Relaxed structures from a DFT study of AlFI2 adsorbed on Al/Ni-terminated NiAl(110)

They can include metastable forms and reference structures, such as a clean host or a free molecule. Learned potentials proposed many of the starting structures, and made any amorphous part.

A slab (Al33FI2Ni32), relaxed in rev-vdW-DF2 with the first 32 atoms held:
68
Lattice="9.9787 0 0 -3.3262 9.408 0 0 0 22.5" pbc="T T F"
Ni 0 0 6
Al 2.495 0 6
Ni 4.989 0 6
Al 7.484 0 6
Al -0.832 2.352 6
Ni 1.663 2.352 6
Al 4.158 2.352 6
Ni 6.652 2.352 6
Ni -1.663 4.704 6
Al 0.832 4.704 6
Ni 3.326 4.704 6
Al 5.821 4.704 6
Al -2.495 7.056 6
Ni 0 7.056 6
Al 2.495 7.056 6
Ni 4.989 7.056 6
Al 0.832 1.176 8.037
Ni 3.326 1.176 8.037
Al 5.821 1.176 8.037
Ni 8.316 1.176 8.037
Ni 0 3.528 8.037
Al 2.495 3.528 8.037
Ni 4.989 3.528 8.037
Al 7.484 3.528 8.037
Al -0.832 5.88 8.037
Ni 1.663 5.88 8.037
Al 4.158 5.88 8.037
Ni 6.653 5.88 8.037
Ni -1.663 8.232 8.037
Al 0.832 8.232 8.037
Ni 3.326 8.232 8.037
Al 5.821 8.232 8.037
Al 2.491 0.002 10.049
Ni 4.984 0.001 10.026
Ni 6.643 2.348 10.025
Al 9.133 2.332 10.042
Ni -1.641 4.702 10.043
Al 0.846 4.72 10.037
Al 5.827 4.705 10.043
Ni 4.993 7.05 10.021
Al -2.494 7.054 10.048
Ni -0.001 7.057 10.039
Al 2.502 7.065 10.044
Ni 0 0.005 10.059
Ni 1.658 2.37 10.079
Al 4.155 2.352 10.056
Ni 3.319 4.694 10.064
Al 4.152 9.402 10.051
Ni -0.012 3.547 11.931
Ni 1.671 5.912 11.947
Ni 8.292 1.144 11.972
Ni 3.317 1.169 11.96
Ni 5.011 3.536 11.961
Ni 6.662 5.878 11.965
Ni -1.666 8.223 11.966
Ni 3.321 8.233 11.978
Al 7.49 3.525 12.142
Al 0.826 1.17 12.222
Al 5.807 1.177 12.169
Al -0.834 5.879 12.223
Al 4.172 5.893 12.155
Al 0.829 8.241 12.169
Al 5.814 8.21 12.154
Al 2.548 3.532 12.313
Al 0.416 3.647 14.203
F 2.23 3.717 14.208
I 0.165 1.262 15.262
I -0.559 5.554 15.589

A slab (Al33FI2Ni32), relaxed in rev-vdW-DF2 with the first 32 atoms held:
68
Lattice="9.9787 0 0 -3.3262 9.408 0 0 0 22.5" pbc="T T F"
Ni 0 0 6
Al 2.495 0 6
Ni 4.989 0 6
Al 7.484 0 6
Al -0.832 2.352 6
Ni 1.663 2.352 6
Al 4.158 2.352 6
Ni 6.652 2.352 6
Ni -1.663 4.704 6
Al 0.832 4.704 6
Ni 3.326 4.704 6
Al 5.821 4.704 6
Al -2.495 7.056 6
Ni 0 7.056 6
Al 2.495 7.056 6
Ni 4.989 7.056 6
Al 0.832 1.176 8.037
Ni 3.326 1.176 8.037
Al 5.821 1.176 8.037
Ni 8.316 1.176 8.037
Ni 0 3.528 8.037
Al 2.495 3.528 8.037
Ni 4.989 3.528 8.037
Al 7.484 3.528 8.037
Al -0.832 5.88 8.037
Ni 1.663 5.88 8.037
Al 4.158 5.88 8.037
Ni 6.653 5.88 8.037
Ni -1.663 8.232 8.037
Al 0.832 8.232 8.037
Ni 3.326 8.232 8.037
Al 5.821 8.232 8.037
Al 2.497 0.007 10.043
Ni 1.679 2.368 10.023
Al 4.167 2.353 10.042
Ni -1.656 4.704 10.029
Al 2.472 7.027 10.009
Ni -0.005 7.055 10.042
Al 7.48 7.052 10.04
Ni 1.671 9.389 10.021
Ni 0 0.002 10.068
Al 7.508 0.022 10.068
Al 9.148 2.343 10.094
Ni 6.668 2.355 10.05
Al 0.833 4.7 10.054
Ni 3.342 4.716 10.065
Al 5.829 4.7 10.053
Ni 4.949 7.037 10.073
Ni 3.251 8.188 11.903
Ni 3.335 1.187 11.962
Ni 5.008 3.514 11.971
Ni 0.025 3.553 11.99
Ni 1.667 5.884 11.966
Ni 6.673 5.873 11.961
Ni -1.659 8.233 11.957
Al 0.877 1.201 12.129
Al 5.804 1.166 12.113
Ni 8.343 1.169 12.088
Al 5.839 8.197 12.125
Al 2.508 3.53 12.171
Al 7.501 3.541 12.169
Al -0.825 5.883 12.18
Al 0.808 8.251 12.174
Al 4.208 5.831 12.351
Al 3.131 7.753 14.166
F 4.01 6.186 14.276
I 8.417 0.157 14.8
I 1.286 7.896 15.872

A slab (Al33FI2Ni32), relaxed in rev-vdW-DF2 with the first 32 atoms held:
68
Lattice="9.9787 0 0 -3.3262 9.408 0 0 0 22.5" pbc="T T F"
Ni 0 0 6
Al 2.495 0 6
Ni 4.989 0 6
Al 7.484 0 6
Al -0.832 2.352 6
Ni 1.663 2.352 6
Al 4.158 2.352 6
Ni 6.652 2.352 6
Ni -1.663 4.704 6
Al 0.832 4.704 6
Ni 3.326 4.704 6
Al 5.821 4.704 6
Al -2.495 7.056 6
Ni 0 7.056 6
Al 2.495 7.056 6
Ni 4.989 7.056 6
Al 0.832 1.176 8.037
Ni 3.326 1.176 8.037
Al 5.821 1.176 8.037
Ni 8.316 1.176 8.037
Ni 0 3.528 8.037
Al 2.495 3.528 8.037
Ni 4.989 3.528 8.037
Al 7.484 3.528 8.037
Al -0.832 5.88 8.037
Ni 1.663 5.88 8.037
Al 4.158 5.88 8.037
Ni 6.653 5.88 8.037
Ni -1.663 8.232 8.037
Al 0.832 8.232 8.037
Ni 3.326 8.232 8.037
Al 5.821 8.232 8.037
Al -0.817 2.368 10.039
Al 4.164 2.353 10.044
Ni 6.675 2.35 10.045
Al 0.839 4.713 10.044
Ni 3.33 4.698 10.022
Al 5.822 4.702 10.049
Ni 8.314 4.704 10.043
Ni -0.005 7.057 10.027
Al 7.48 7.059 10.048
Ni 1.654 9.404 10.026
Al 4.143 9.387 10.039
Ni -0.005 0.019 10.075
Al 2.492 0 10.056
Ni 1.657 2.342 10.064
Al 2.489 7.05 10.051
Ni 4.988 7.059 10.055
Ni 8.304 1.19 11.928
Ni 0.01 3.562 11.946
Ni 3.346 1.183 11.962
Ni 4.999 3.525 11.965
Ni 1.659 5.881 11.978
Ni 6.652 5.873 11.966
Ni -1.672 8.226 11.96
Ni 3.305 8.2 11.971
Al 5.826 1.172 12.14
Al 2.51 3.541 12.155
Al 7.483 3.525 12.238
Al -0.832 5.891 12.168
Al 4.153 5.859 12.156
Al 0.818 8.233 12.169
Al 5.817 8.226 12.211
Al 0.883 1.179 12.315
Al 8.723 1.277 14.2
F 0.556 1.365 14.212
I 5.108 8.349 15.318
I 7.743 3.249 15.512

A slab (Al33FI2Ni32), relaxed in rev-vdW-DF2 with the first 32 atoms held:
68
Lattice="9.9787 0 0 -3.3262 9.408 0 0 0 22.5" pbc="T T F"
Ni 0 0 6
Al 2.495 0 6
Ni 4.989 0 6
Al 7.484 0 6
Al -0.832 2.352 6
Ni 1.663 2.352 6
Al 4.158 2.352 6
Ni 6.652 2.352 6
Ni -1.663 4.704 6
Al 0.832 4.704 6
Ni 3.326 4.704 6
Al 5.821 4.704 6
Al -2.495 7.056 6
Ni 0 7.056 6
Al 2.495 7.056 6
Ni 4.989 7.056 6
Al 0.832 1.176 8.037
Ni 3.326 1.176 8.037
Al 5.821 1.176 8.037
Ni 8.316 1.176 8.037
Ni 0 3.528 8.037
Al 2.495 3.528 8.037
Ni 4.989 3.528 8.037
Al 7.484 3.528 8.037
Al -0.832 5.88 8.037
Ni 1.663 5.88 8.037
Al 4.158 5.88 8.037
Ni 6.653 5.88 8.037
Ni -1.663 8.232 8.037
Al 0.832 8.232 8.037
Ni 3.326 8.232 8.037
Al 5.821 8.232 8.037
Ni 4.968 0.002 10.043
Al 4.173 2.372 10.041
Ni 6.663 2.356 10.025
Ni -1.658 4.703 10.026
Al 0.836 4.701 10.049
Al 7.477 7.047 10.044
Ni 0.002 7.055 10.04
Al 2.495 7.058 10.048
Ni 4.986 7.062 10.021
Al -0.846 9.392 10.037
Al 4.152 9.406 10.043
Ni 0.007 0.009 10.064
Ni 1.669 2.333 10.079
Al -0.829 2.352 10.057
Ni 3.327 4.699 10.058
Al 5.828 4.71 10.051
Ni 3.338 1.157 11.93
Ni -1.671 8.199 11.946
Ni 8.295 1.167 11.962
Ni 0.01 3.534 11.96
Ni 5.014 3.56 11.971
Ni 1.666 5.888 11.966
Ni 6.659 5.878 11.978
Ni 3.318 8.234 11.965
Al 5.816 1.179 12.141
Al 2.501 3.534 12.222
Al 7.499 3.526 12.169
Al -0.829 5.87 12.168
Al 4.165 5.901 12.155
Al 0.834 8.232 12.226
Al 5.807 8.218 12.155
Al 0.78 1.171 12.312
F 1.099 0.984 14.209
Al 2.912 1.061 14.202
I 3.168 3.441 15.267
I 0.565 8.553 15.576

A slab (Al33FI2Ni32), relaxed in rev-vdW-DF2 with the first 32 atoms held:
68
Lattice="9.9787 0 0 -3.3262 9.408 0 0 0 22.5" pbc="T T F"
Ni 0 0 6
Al 2.495 0 6
Ni 4.989 0 6
Al 7.484 0 6
Al -0.832 2.352 6
Ni 1.663 2.352 6
Al 4.158 2.352 6
Ni 6.652 2.352 6
Ni -1.663 4.704 6
Al 0.832 4.704 6
Ni 3.326 4.704 6
Al 5.821 4.704 6
Al -2.495 7.056 6
Ni 0 7.056 6
Al 2.495 7.056 6
Ni 4.989 7.056 6
Al 0.832 1.176 8.037
Ni 3.326 1.176 8.037
Al 5.821 1.176 8.037
Ni 8.316 1.176 8.037
Ni 0 3.528 8.037
Al 2.495 3.528 8.037
Ni 4.989 3.528 8.037
Al 7.484 3.528 8.037
Al -0.832 5.88 8.037
Ni 1.663 5.88 8.037
Al 4.158 5.88 8.037
Ni 6.653 5.88 8.037
Ni -1.663 8.232 8.037
Al 0.832 8.232 8.037
Ni 3.326 8.232 8.037
Al 5.821 8.232 8.037
Al 2.503 0.002 10.031
Al 4.182 2.342 10.028
Al 5.838 4.686 10.034
Ni 0.026 7.04 10.048
Ni 4.968 7.041 10.037
Al 7.478 7.044 10.023
Ni 1.684 9.385 10.04
Al 7.511 0.007 10.067
Al -0.823 2.329 10.096
Ni 6.674 2.328 10.065
Ni 1.664 2.379 10.07
Ni -1.628 4.688 10.055
Al 0.856 4.719 10.068
Ni 3.325 4.708 10.068
Al 2.488 7.033 10.059
Ni -3.319 9.394 10.097
Ni -1.685 8.22 11.93
Ni 3.343 1.192 11.953
Ni 5.026 3.488 11.971
Ni 0.019 3.565 11.984
Ni 6.677 5.858 11.957
Ni 3.329 8.217 11.98
Ni 8.289 1.145 12.079
Al 0.881 1.163 12.146
Al 2.587 3.489 12.127
Al 7.48 3.523 12.135
Al 4.255 5.824 12.129
Al -0.879 5.929 12.102
Al 0.761 8.29 12.113
Al 5.805 1.146 12.179
Ni 1.718 5.942 12.158
Al 5.818 8.167 12.169
Al 2.665 7.325 13.942
I 0.828 4.508 14.313
I 9.361 0.68 14.497
F 2.679 7.332 15.602

A slab (Al33FI2Ni32), relaxed in rev-vdW-DF2 with the first 32 atoms held:
68
Lattice="9.9787 0 0 -3.3262 9.408 0 0 0 22.5" pbc="T T F"
Ni 0 0 6
Al 2.495 0 6
Ni 4.989 0 6
Al 7.484 0 6
Al -0.832 2.352 6
Ni 1.663 2.352 6
Al 4.158 2.352 6
Ni 6.652 2.352 6
Ni -1.663 4.704 6
Al 0.832 4.704 6
Ni 3.326 4.704 6
Al 5.821 4.704 6
Al -2.495 7.056 6
Ni 0 7.056 6
Al 2.495 7.056 6
Ni 4.989 7.056 6
Al 0.832 1.176 8.037
Ni 3.326 1.176 8.037
Al 5.821 1.176 8.037
Ni 8.316 1.176 8.037
Ni 0 3.528 8.037
Al 2.495 3.528 8.037
Ni 4.989 3.528 8.037
Al 7.484 3.528 8.037
Al -0.832 5.88 8.037
Ni 1.663 5.88 8.037
Al 4.158 5.88 8.037
Ni 6.653 5.88 8.037
Ni -1.663 8.232 8.037
Al 0.832 8.232 8.037
Ni 3.326 8.232 8.037
Al 5.821 8.232 8.037
Ni 4.994 0.013 10.023
Ni 9.97 0.004 10.04
Al 4.162 2.348 10.025
Al 5.812 4.709 10.045
Al -2.492 7.058 10.026
Ni 4.999 7.062 10.024
Al -0.823 9.404 10.039
Al 4.15 9.402 10.038
Al -0.827 2.356 10.052
Ni 1.645 2.36 10.058
Ni 6.673 2.364 10.072
Al 0.819 4.697 10.092
Ni 3.304 4.712 10.054
Ni 8.316 4.668 10.108
Ni 0.011 7.041 10.062
Al 2.501 7.063 10.07
Ni 4.957 3.522 11.942
Ni 8.334 1.149 11.974
Ni 3.355 1.171 11.964
Ni 1.704 5.923 12.013
Ni 6.641 5.921 11.951
Ni -1.652 8.22 11.956
Ni 3.356 8.262 11.988
Al 0.889 1.11 12.122
Ni -0.05 3.397 12.09
Al 2.539 3.487 12.1
Al -0.885 5.918 12.108
Al 0.851 8.262 12.14
Al 5.832 1.176 12.157
Al 4.185 5.897 12.15
Al 5.831 8.234 12.179
Al 7.364 3.593 12.288
Al 8.847 2.05 14.032
F 7.583 3.318 14.226
I 0.791 4.826 14.27
I -0.301 1.216 16.23

A slab (Al33FI2Ni32), relaxed in rev-vdW-DF2 with the first 32 atoms held:
68
Lattice="9.9787 0 0 -3.3262 9.408 0 0 0 22.5" pbc="T T F"
Ni 0 0 6
Al 2.495 0 6
Ni 4.989 0 6
Al 7.484 0 6
Al -0.832 2.352 6
Ni 1.663 2.352 6
Al 4.158 2.352 6
Ni 6.652 2.352 6
Ni -1.663 4.704 6
Al 0.832 4.704 6
Ni 3.326 4.704 6
Al 5.821 4.704 6
Al -2.495 7.056 6
Ni 0 7.056 6
Al 2.495 7.056 6
Ni 4.989 7.056 6
Al 0.832 1.176 8.037
Ni 3.326 1.176 8.037
Al 5.821 1.176 8.037
Ni 8.316 1.176 8.037
Ni 0 3.528 8.037
Al 2.495 3.528 8.037
Ni 4.989 3.528 8.037
Al 7.484 3.528 8.037
Al -0.832 5.88 8.037
Ni 1.663 5.88 8.037
Al 4.158 5.88 8.037
Ni 6.653 5.88 8.037
Ni -1.663 8.232 8.037
Al 0.832 8.232 8.037
Ni 3.326 8.232 8.037
Al 5.821 8.232 8.037
Al 7.485 0.004 10.026
Al 9.139 2.359 10.039
Ni -1.653 4.713 10.024
Al 0.826 4.707 10.025
Al 2.502 7.05 10.045
Al 7.481 7.047 10.038
Ni 4.991 7.068 10.024
Ni -3.32 9.401 10.039
Al 2.496 0.006 10.052
Ni 1.676 2.338 10.059
Al 4.154 2.338 10.092
Ni 6.634 2.358 10.062
Ni 3.34 4.687 10.055
Al 5.826 4.713 10.07
Ni 0.005 7.079 10.072
Ni 1.628 9.397 10.108
Ni 1.667 5.848 11.942
Ni 8.3 1.182 11.956
Ni -0.015 3.554 11.965
Ni 5.016 3.582 12.013
Ni 6.67 5.919 11.988
Ni -1.696 8.241 11.974
Ni 3.368 8.236 11.951
Ni 3.219 1.086 12.09
Al 5.873 1.14 12.108
Al 0.749 1.208 12.122
Al 2.44 3.556 12.101
Al 7.505 3.557 12.14
Al 4.164 5.912 12.15
Al -0.835 5.891 12.157
Al 5.819 8.243 12.179
Al 0.932 8.142 12.288
Al -1.017 9.023 14.032
F 0.599 8.257 14.228
I 4.278 2.361 14.27
I 1.247 0.124 16.23

A slab (Al33FI2Ni32), relaxed in rev-vdW-DF2 with the first 32 atoms held:
68
Lattice="9.9787 0 0 -3.3262 9.408 0 0 0 22.5" pbc="T T F"
Ni 0 0 6
Al 2.495 0 6
Ni 4.989 0 6
Al 7.484 0 6
Al -0.832 2.352 6
Ni 1.663 2.352 6
Al 4.158 2.352 6
Ni 6.652 2.352 6
Ni -1.663 4.704 6
Al 0.832 4.704 6
Ni 3.326 4.704 6
Al 5.821 4.704 6
Al -2.495 7.056 6
Ni 0 7.056 6
Al 2.495 7.056 6
Ni 4.989 7.056 6
Al 0.832 1.176 8.037
Ni 3.326 1.176 8.037
Al 5.821 1.176 8.037
Ni 8.316 1.176 8.037
Ni 0 3.528 8.037
Al 2.495 3.528 8.037
Ni 4.989 3.528 8.037
Al 7.484 3.528 8.037
Al -0.832 5.88 8.037
Ni 1.663 5.88 8.037
Al 4.158 5.88 8.037
Ni 6.653 5.88 8.037
Ni -1.663 8.232 8.037
Al 0.832 8.232 8.037
Ni 3.326 8.232 8.037
Al 5.821 8.232 8.037
Al 4.168 2.346 10.045
Al 5.817 4.708 10.025
Ni 4.985 7.043 10.023
Ni 0.01 7.051 10.04
Al 2.502 7.062 10.038
Al 7.475 7.06 10.039
Al -0.834 9.405 10.025
Ni 1.654 9.402 10.024
Ni 9.968 0.015 10.062
Ni 6.675 2.344 10.054
Al -0.818 2.359 10.092
Ni 1.664 2.388 10.109
Ni -1.645 4.695 10.058
Al 0.828 4.699 10.052
Ni 3.307 4.692 10.072
Al 4.152 9.401 10.07
Ni 5.024 3.534 11.942
Ni 3.339 1.134 11.95
Ni 8.274 1.134 12.014
Ni 1.646 5.906 11.975
Ni 6.624 5.884 11.964
Ni -1.673 8.242 11.955
Ni 3.297 8.202 11.988
Al 0.887 1.137 12.109
Al 7.442 3.569 12.1
Ni 0.05 3.658 12.091
Al -0.888 5.945 12.123
Al 5.802 8.201 12.139
Al 5.794 1.159 12.151
Al 4.147 5.879 12.157
Al 0.822 8.229 12.179
Al 2.616 3.462 12.287
Al 1.136 5.006 14.03
F 2.397 3.737 14.227
I -0.774 2.217 14.27
I 0.302 5.837 16.228
